Relaxed point defects in BaSrO4 (C2/m)

Each is one defect in a periodic cell, named by the atoms that it adds and removes. Nearby atoms may have rearranged, and its site needn't be the most stable one. Unless it was free, the lattice is the bulk crystal's, which may come from another functional.

O in place of one Ba atom (Ba8O37Sr9, charge +2, atomic moments summing to 1.7 μB), loosely relaxed in r2SCAN:
54
Lattice="-3.8699 -9.1373 -0.009 -7.4172 -1.8275 6.4511 -8.0626 -1.8275 -6.4871" pbc="T T T"
O -12.172 -10.97 -5.875
O -12.058 -9.811 -5.141
O -9.736 -7.368 -5.097
O -8.303 -3.03 -4.86
O -9.565 -3.678 -4.841
O -8.424 -7.251 -4.391
Sr -9.722 -9.199 -3.197
Sr -9.968 -5.597 -3.159
Sr -5.845 -3.626 -3.17
Sr -13.865 -10.997 -3.105
O -7.471 -9.127 -2.101
O -11.397 -7.404 -2.124
O -7.476 -5.427 -2.144
O -7.471 -1.82 -2.15
O -15.271 -9.113 -2.043
O -11.407 -3.673 -2.024
O -13.94 -9.092 -1.379
O -6.18 -9.12 -1.378
O -10.103 -7.365 -1.378
O -13.942 -5.483 -1.45
O -6.185 -5.493 -1.384
O -10.063 -3.705 -1.371
O -6.194 -1.816 -1.359
Ba -11.646 -9.145 0.006
Ba -7.721 -7.326 -0.045
Ba -15.506 -7.241 0.009
Ba -11.63 -5.47 0.04
Ba -3.892 -5.48 -0.038
Ba -7.763 -3.633 -0.033
Ba -3.856 -1.804 0.017
Ba -15.505 -10.972 0.056
O -13.209 -10.954 1.355
O -9.323 -9.104 1.391
O -13.22 -7.262 1.393
O -9.249 -5.46 1.358
O -13.111 -3.672 1.425
O -5.454 -3.674 1.375
O -5.299 -7.363 1.597
O -11.908 -10.95 2.088
O -8.005 -9.104 2.087
O -11.906 -7.331 2.102
O -7.936 -5.478 2.057
O -11.782 -3.683 2.097
O -4.143 -3.676 2.08
Sr -13.462 -9.13 3.185
Sr -9.443 -7.184 3.155
Sr -5.661 -5.486 3.238
Sr -9.512 -3.609 3.231
Sr -5.66 -1.83 3.208
O -10.957 -9.125 4.342
O -10.977 -5.48 4.391
O -7.108 -3.637 4.383
O -9.761 -9.119 4.997
O -9.69 -5.473 5.137

O in place of one Ba atom (Ba8O37Sr9, charge -2), loosely relaxed in r2SCAN:
54
Lattice="-3.8699 -9.1373 -0.009 -7.4172 -1.8275 6.4511 -8.0626 -1.8275 -6.4871" pbc="T T T"
O -9.657 -7.274 -5.167
O -9.72 -3.776 -5.011
O -11.551 -9.815 -4.886
O -8.362 -7.326 -4.416
O -12.503 -8.953 -4.273
O -8.442 -3.89 -4.246
Sr -13.617 -11.044 -3.392
Sr -9.686 -9.244 -3.302
Sr -9.942 -5.578 -3.255
Sr -6.059 -3.728 -3.246
O -15.126 -9.212 -2.234
O -11.294 -7.497 -2.214
O -7.489 -9.169 -2.08
O -7.437 -5.584 -2.121
O -11.33 -3.696 -2.142
O -7.509 -1.889 -2.029
O -6.147 -9.168 -1.402
O -10.065 -7.327 -1.371
O -13.902 -5.492 -1.43
O -10.037 -3.633 -1.392
O -6.131 -1.868 -1.438
O -13.961 -9.017 -1.312
O -6.157 -5.523 -1.345
Ba -15.532 -10.917 -0.132
Ba -11.638 -9.159 -0.07
Ba -7.744 -7.409 -0.072
Ba -11.662 -5.469 -0.051
Ba -15.522 -7.087 -0.012
Ba -3.856 -5.752 -0.037
Ba -7.766 -3.688 -0.013
Ba -3.854 -1.922 0.04
O -9.301 -5.603 1.21
O -5.437 -3.816 1.237
O -9.348 -9.219 1.283
O -13.237 -7.355 1.293
O -13.209 -10.978 1.359
O -5.704 -7.2 1.442
O -12.994 -3.822 1.508
O -11.562 -3.571 1.862
O -11.847 -10.959 1.981
O -8.061 -9.143 2.046
O -11.949 -7.276 2.05
O -8.115 -5.391 2.098
O -4.281 -3.596 2.169
Sr -13.328 -9.186 3.217
Sr -9.491 -7.282 3.158
Sr -5.787 -5.39 3.259
Sr -9.508 -3.624 3.264
Sr -5.752 -1.792 3.324
O -10.954 -8.982 4.2
O -10.988 -5.45 4.312
O -7.134 -3.669 4.309
O -9.648 -9.042 4.92
O -9.726 -5.57 5.115

O in place of one Ba atom (Ba8O37Sr9, charge +1, atomic moments summing to 0.9 μB), loosely relaxed in r2SCAN:
54
Lattice="-3.8699 -9.1373 -0.009 -7.4172 -1.8275 6.4511 -8.0626 -1.8275 -6.4871" pbc="T T T"
O -12.166 -10.963 -5.851
O -12.066 -9.805 -5.113
O -9.739 -7.375 -5.086
O -9.566 -3.681 -4.832
O -8.309 -3.025 -4.843
O -8.418 -7.235 -4.398
Sr -9.7 -9.204 -3.191
Sr -9.981 -5.609 -3.172
Sr -5.835 -3.623 -3.17
Sr -13.872 -10.98 -3.108
O -11.369 -7.451 -2.151
O -7.474 -5.427 -2.154
O -7.484 -9.127 -2.097
O -7.47 -1.829 -2.148
O -15.267 -9.111 -2.044
O -11.397 -3.664 -2.038
O -13.886 -5.538 -1.46
O -13.938 -9.105 -1.373
O -6.178 -9.13 -1.373
O -10.093 -7.355 -1.371
O -6.193 -5.481 -1.375
O -10.058 -3.699 -1.374
O -6.197 -1.821 -1.35
Ba -11.644 -9.145 0.003
Ba -7.718 -7.337 -0.043
Ba -15.485 -7.183 -0.032
Ba -11.679 -5.452 0.025
Ba -3.888 -5.509 -0.046
Ba -7.768 -3.638 -0.021
Ba -3.861 -1.798 0.025
Ba -15.531 -10.963 0.062
O -9.277 -5.472 1.338
O -13.217 -10.944 1.357
O -9.324 -9.125 1.394
O -13.238 -7.266 1.393
O -13.118 -3.666 1.437
O -5.447 -3.658 1.358
O -5.307 -7.35 1.609
O -7.952 -5.504 2.027
O -11.903 -10.957 2.068
O -8 -9.109 2.078
O -11.917 -7.326 2.087
O -11.772 -3.685 2.1
O -4.132 -3.663 2.061
Sr -13.43 -9.139 3.21
Sr -9.46 -7.207 3.155
Sr -5.684 -5.43 3.257
Sr -9.471 -3.611 3.262
Sr -5.719 -1.848 3.293
O -10.954 -9.06 4.308
O -7.105 -3.704 4.332
O -10.978 -5.475 4.396
O -9.726 -9.075 4.99
O -9.698 -5.484 5.152

O in place of one Ba atom (Ba8O37Sr9, charge -1, atomic moments summing to 0.9 μB), loosely relaxed in r2SCAN:
54
Lattice="-3.8699 -9.1373 -0.009 -7.4172 -1.8275 6.4511 -8.0626 -1.8275 -6.4871" pbc="T T T"
O -9.662 -7.301 -5.161
O -9.717 -3.775 -5.004
O -11.531 -9.793 -4.933
O -8.36 -7.347 -4.426
O -12.464 -8.981 -4.31
O -8.447 -3.867 -4.225
Sr -13.677 -11.087 -3.349
Sr -9.677 -9.235 -3.262
Sr -9.924 -5.584 -3.26
Sr -6.023 -3.702 -3.272
O -15.201 -9.23 -2.163
O -11.321 -7.476 -2.185
O -7.487 -9.149 -2.11
O -7.429 -5.539 -2.123
O -11.342 -3.685 -2.133
O -7.469 -1.837 -2.09
O -6.163 -9.167 -1.401
O -13.935 -9.1 -1.409
O -10.063 -7.356 -1.382
O -13.906 -5.491 -1.439
O -6.145 -5.537 -1.357
O -10.062 -3.65 -1.359
O -6.13 -1.878 -1.419
Ba -15.529 -10.952 -0.065
Ba -11.636 -9.174 -0.056
Ba -7.757 -7.391 -0.087
Ba -3.859 -5.658 -0.063
Ba -11.646 -5.478 -0.06
Ba -15.507 -7.088 -0.005
Ba -7.753 -3.68 -0.041
Ba -3.831 -1.89 0.036
O -9.312 -5.551 1.219
O -13.213 -10.966 1.328
O -9.337 -9.206 1.295
O -13.208 -7.345 1.295
O -5.444 -3.755 1.258
O -13.023 -3.764 1.422
O -5.695 -7.197 1.505
O -11.885 -10.974 2.017
O -11.92 -7.305 2.047
O -11.646 -3.715 1.981
O -8.061 -9.122 2.057
O -8.078 -5.422 2.052
O -4.239 -3.63 2.139
Sr -9.488 -7.236 3.139
Sr -13.368 -9.17 3.197
Sr -9.499 -3.633 3.249
Sr -5.798 -5.375 3.266
Sr -5.737 -1.82 3.302
O -10.94 -9.007 4.212
O -10.989 -5.459 4.346
O -7.138 -3.672 4.311
O -9.671 -9.051 4.92
O -9.713 -5.568 5.12

O in place of one Ba atom (Ba8O37Sr9, charge -3, atomic moments summing to 0.9 μB), loosely relaxed in r2SCAN:
54
Lattice="-3.8699 -9.1373 -0.009 -7.4172 -1.8275 6.4511 -8.0626 -1.8275 -6.4871" pbc="T T T"
O -9.649 -7.275 -5.174
O -9.728 -3.758 -5.049
O -11.489 -9.915 -4.835
O -8.337 -7.303 -4.449
O -8.425 -3.862 -4.328
O -12.06 -8.933 -3.991
Sr -13.553 -10.876 -3.587
Sr -9.654 -9.16 -3.312
Sr -9.927 -5.516 -3.264
Sr -6.116 -3.731 -3.233
O -15.167 -9.201 -2.194
O -7.494 -9.173 -2.107
O -11.334 -7.306 -2.082
O -7.474 -5.605 -2.118
O -11.406 -3.774 -2.06
O -7.563 -2.007 -1.946
O -10.026 -3.542 -1.519
O -6.147 -1.808 -1.489
O -6.167 -9.158 -1.401
O -10.025 -7.305 -1.358
O -13.922 -5.516 -1.441
O -6.161 -5.496 -1.402
O -13.964 -9.038 -1.316
Ba -15.531 -10.926 -0.165
Ba -11.634 -9.164 -0.104
Ba -7.763 -7.46 -0.063
Ba -15.536 -7.119 -0.069
Ba -11.652 -5.48 -0.026
Ba -7.79 -3.757 0.03
Ba -3.892 -1.953 0.024
Ba -3.939 -5.936 0.084
O -9.29 -5.676 1.183
O -5.454 -3.749 1.236
O -13.189 -10.955 1.349
O -9.383 -9.234 1.284
O -13.243 -7.347 1.291
O -5.916 -7.046 1.404
O -12.845 -3.803 1.601
O -11.391 -3.535 1.765
O -11.829 -10.937 1.974
O -8.1 -9.215 2.058
O -11.959 -7.304 2.059
O -4.258 -3.629 2.132
O -8.226 -5.342 2.181
Sr -13.34 -9.17 3.203
Sr -9.514 -7.281 3.191
Sr -5.747 -5.484 3.197
Sr -9.501 -3.585 3.301
Sr -5.732 -1.824 3.319
O -10.981 -9.026 4.2
O -11 -5.391 4.242
O -7.13 -3.733 4.258
O -9.68 -9.081 4.93
O -9.827 -5.621 5.155

O in place of one Sr atom (Ba9O37Sr8, charge -2), loosely relaxed in r2SCAN:
54
Lattice="-3.8699 -9.1373 -0.009 -7.4172 -1.8275 6.4511 -8.0626 -1.8275 -6.4871" pbc="T T T"
Ba -11.985 -10.913 -6.312
O -9.555 -7.379 -5.255
O -9.553 -3.771 -5.265
O -12.109 -8.922 -4.562
O -8.277 -3.742 -4.497
O -8.394 -7.183 -4.32
Sr -9.832 -9.082 -3.332
Sr -13.659 -7.41 -3.269
Sr -9.829 -5.322 -3.3
Sr -6.033 -3.589 -3.244
O -11.413 -3.054 -2.774
O -7.399 -5.439 -2.154
O -7.438 -9.139 -2.062
O -11.272 -7.218 -2.132
O -7.349 -1.783 -2.086
O -15.227 -8.953 -2.019
O -11.32 -4.022 -1.751
O -6.1 -9.105 -1.389
O -6.129 -5.424 -1.363
O -13.908 -9.016 -1.335
O -10.009 -7.377 -1.348
O -13.87 -5.347 -1.3
O -6.043 -1.85 -1.343
O -9.951 -3.979 -1.142
Ba -15.398 -10.968 -0.252
Ba -11.628 -9.176 -0.115
Ba -3.811 -5.386 -0.07
Ba -15.431 -7.276 -0.046
Ba -7.71 -7.237 -0.038
Ba -7.675 -3.63 -0.008
Ba -3.816 -1.735 0.1
Ba -11.613 -5.647 0.191
O -5.365 -7.073 1.22
O -13.234 -10.982 1.321
O -9.472 -9.087 1.308
O -13.177 -7.436 1.341
O -13.16 -3.671 1.303
O -5.427 -3.575 1.317
O -9.299 -5.523 1.382
O -8.093 -8.942 1.871
O -11.919 -10.932 2.028
O -7.999 -5.38 2.104
O -4.174 -3.693 2.123
O -11.875 -3.598 2.062
O -11.976 -7.278 2.229
Sr -13.391 -9.134 3.209
Sr -9.515 -3.633 3.224
Sr -5.755 -1.797 3.208
Sr -9.372 -7.332 3.26
O -10.908 -5.501 4.251
O -7.033 -3.701 4.328
O -11 -9.101 4.363
O -9.713 -9.141 5.123
O -9.682 -5.344 5.104

O in place of one Sr atom (Ba9O37Sr8, charge -1, atomic moments summing to 0.9 μB), loosely relaxed in r2SCAN:
54
Lattice="-3.8699 -9.1373 -0.009 -7.4172 -1.8275 6.4511 -8.0626 -1.8275 -6.4871" pbc="T T T"
Ba -11.99 -10.907 -6.317
O -9.575 -7.361 -5.223
O -9.539 -3.777 -5.214
O -12.134 -8.92 -4.533
O -8.257 -3.763 -4.5
O -8.354 -7.244 -4.359
Sr -9.839 -9.097 -3.301
Sr -13.644 -7.315 -3.294
Sr -9.805 -5.385 -3.277
Sr -6.007 -3.601 -3.245
O -11.401 -2.977 -2.738
O -7.404 -5.434 -2.159
O -7.437 -9.123 -2.067
O -15.167 -9.016 -2.07
O -11.294 -7.24 -2.121
O -7.369 -1.794 -2.08
O -11.309 -3.986 -1.777
O -6.114 -9.108 -1.365
O -13.917 -9.041 -1.415
O -10.004 -7.353 -1.376
O -6.137 -5.435 -1.369
O -6.061 -1.833 -1.352
O -13.866 -5.38 -1.332
O -9.962 -3.98 -1.139
Ba -15.426 -10.985 -0.172
Ba -11.6 -9.169 -0.096
Ba -3.821 -5.379 -0.066
Ba -15.444 -7.28 -0.038
Ba -7.703 -7.233 -0.035
Ba -7.677 -3.633 0.007
Ba -3.805 -1.743 0.085
Ba -11.625 -5.635 0.164
O -13.211 -10.96 1.299
O -9.464 -9.085 1.292
O -13.186 -7.441 1.334
O -5.366 -7.086 1.257
O -13.167 -3.65 1.311
O -5.434 -3.583 1.344
O -9.297 -5.502 1.379
O -8.102 -8.943 1.883
O -11.909 -10.941 2.028
O -7.997 -5.419 2.111
O -11.88 -3.605 2.071
O -4.152 -3.633 2.11
O -11.964 -7.321 2.191
Sr -13.384 -9.151 3.217
Sr -9.453 -7.313 3.219
Sr -9.502 -3.626 3.225
Sr -5.738 -1.774 3.196
O -10.947 -5.458 4.29
O -7.068 -3.665 4.349
O -10.999 -9.103 4.369
O -9.705 -9.129 5.114
O -9.663 -5.415 5.066

O in place of one Sr atom (Ba9O37Sr8, charge -3, atomic moments summing to 0.9 μB), loosely relaxed in r2SCAN:
54
Lattice="-3.8699 -9.1373 -0.009 -7.4172 -1.8275 6.4511 -8.0626 -1.8275 -6.4871" pbc="T T T"
Ba -12.011 -10.907 -6.271
O -9.366 -7.603 -5.333
O -9.538 -3.743 -5.228
O -12.138 -8.936 -4.528
O -8.262 -3.691 -4.458
O -8.529 -7.03 -4.213
Sr -9.784 -9.035 -3.342
Sr -13.683 -7.419 -3.261
Sr -5.919 -3.559 -3.269
Sr -9.875 -5.098 -3.128
O -11.565 -3.048 -2.943
O -7.305 -5.38 -2.269
O -11.233 -7.22 -2.126
O -7.282 -1.724 -2.127
O -7.432 -9.136 -2.048
O -15.225 -8.985 -2.042
O -11.807 -4.038 -1.98
O -6.085 -9.051 -1.399
O -13.9 -9.034 -1.364
O -6.08 -5.361 -1.407
O -5.974 -1.762 -1.385
O -9.997 -7.408 -1.311
O -14.02 -5.462 -1.259
O -9.786 -4.1 -0.909
Ba -15.256 -11.131 -0.417
Ba -11.612 -9.12 -0.102
Ba -7.723 -7.052 -0.138
Ba -7.6 -3.509 -0.062
Ba -15.461 -7.356 0.038
Ba -3.772 -5.39 -0.04
Ba -11.567 -5.57 0.097
Ba -3.803 -1.691 0.18
O -5.381 -7.062 1.223
O -13.237 -10.93 1.349
O -13.161 -7.413 1.33
O -13.143 -3.665 1.302
O -5.407 -3.609 1.349
O -9.467 -9.269 1.502
O -9.339 -5.694 1.595
O -8.078 -8.742 1.664
O -7.953 -5.25 1.948
O -11.914 -10.886 2.033
O -11.847 -3.56 2.037
O -4.122 -3.779 2.096
O -11.915 -7.303 2.155
Sr -13.388 -9.109 3.195
Sr -9.545 -3.676 3.21
Sr -9.36 -7.452 3.303
Sr -5.893 -1.938 3.292
O -10.92 -5.576 4.279
O -7.161 -3.821 4.349
O -11.015 -9.139 4.414
O -9.709 -5.316 5.129
O -9.728 -9.188 5.177

O in place of one Sr atom (Ba9O37Sr8, charge +1, atomic moments summing to 0.9 μB), loosely relaxed in r2SCAN:
54
Lattice="-3.8699 -9.1373 -0.009 -7.4172 -1.8275 6.4511 -8.0626 -1.8275 -6.4871" pbc="T T T"
Ba -8.114 -1.856 -6.343
O -9.593 -3.807 -5.207
O -9.713 -7.341 -5.074
O -8.299 -3.823 -4.48
O -12.253 -9.027 -4.406
O -8.396 -7.319 -4.377
Sr -9.816 -5.443 -3.267
Sr -13.647 -7.191 -3.215
Sr -6.087 -3.644 -3.233
Sr -9.77 -9.156 -3.136
O -13.999 -10.983 -2.923
O -14.705 -9.823 -2.583
O -10.922 -3.054 -2.403
O -7.437 -9.134 -2.063
O -11.358 -7.298 -2.074
O -7.394 -1.837 -2.053
O -7.459 -5.488 -2.043
O -14.124 -9.146 -1.433
O -10.054 -7.278 -1.353
O -13.846 -5.377 -1.353
O -6.14 -9.119 -1.326
O -6.16 -5.504 -1.309
O -10.248 -3.725 -1.336
O -6.08 -1.871 -1.33
Ba -11.656 -9.208 -0.086
Ba -3.804 -5.359 -0.106
Ba -15.489 -7.301 -0.004
Ba -7.791 -7.323 0.011
Ba -7.723 -3.646 -0.003
Ba -15.554 -10.991 0.09
Ba -11.654 -5.584 0.104
Ba -3.834 -1.786 0.072
O -13.248 -10.986 1.325
O -9.457 -9.131 1.269
O -13.23 -7.41 1.308
O -5.361 -7.139 1.382
O -9.318 -5.458 1.355
O -13.227 -3.654 1.38
O -5.433 -3.639 1.388
O -8.176 -9.134 2.039
O -11.959 -10.968 2.07
O -11.98 -7.331 2.111
O -8.026 -5.536 2.116
O -11.922 -3.69 2.108
O -4.168 -3.569 2.185
Sr -9.652 -7.347 3.11
Sr -13.408 -9.15 3.245
Sr -5.812 -1.766 3.176
Sr -9.505 -3.662 3.251
O -11.009 -9.117 4.447
O -10.932 -5.455 4.354
O -7.092 -3.657 4.415
O -9.59 -5.567 5.014
O -9.652 -9.12 5.08
